Relaxed point defects in LaCuAsO (P4/nmm)

Each is one defect in a periodic cell, named by the atoms that it adds and removes. Nearby atoms may have rearranged, and its site needn't be the most stable one. Unless it was free, the lattice is the bulk crystal's, which may come from another functional.

One interstitial He atom (As4Cu4HeLa4O4), relaxed in r2SCAN with the lattice free:
17
Lattice="-4.1051 -4.1055 0.0027 -8.2105 -0.0002 0.0056 -20.5331 -0.0004 -8.7638" pbc="T T T"
As -25.861 -1.072 -8.013
As -21.755 -1.072 -7.482
La -23.805 -3.124 -5.691
La -19.7 -3.124 -5.693
He -17.646 -1.071 -5.591
O -21.751 -3.122 -4.501
O -17.646 -3.126 -4.503
O -19.701 -1.072 -4.502
O -15.592 -1.071 -4.505
La -13.54 -1.071 -3.27
La -9.435 -1.071 -3.209
As -11.486 -3.124 -1.519
As -7.381 -3.124 -1.522
Cu -5.327 -3.255 -0.21
Cu -9.433 -2.993 -0.207
Cu -7.512 -1.071 -0.209
Cu -3.144 -1.071 -0.212
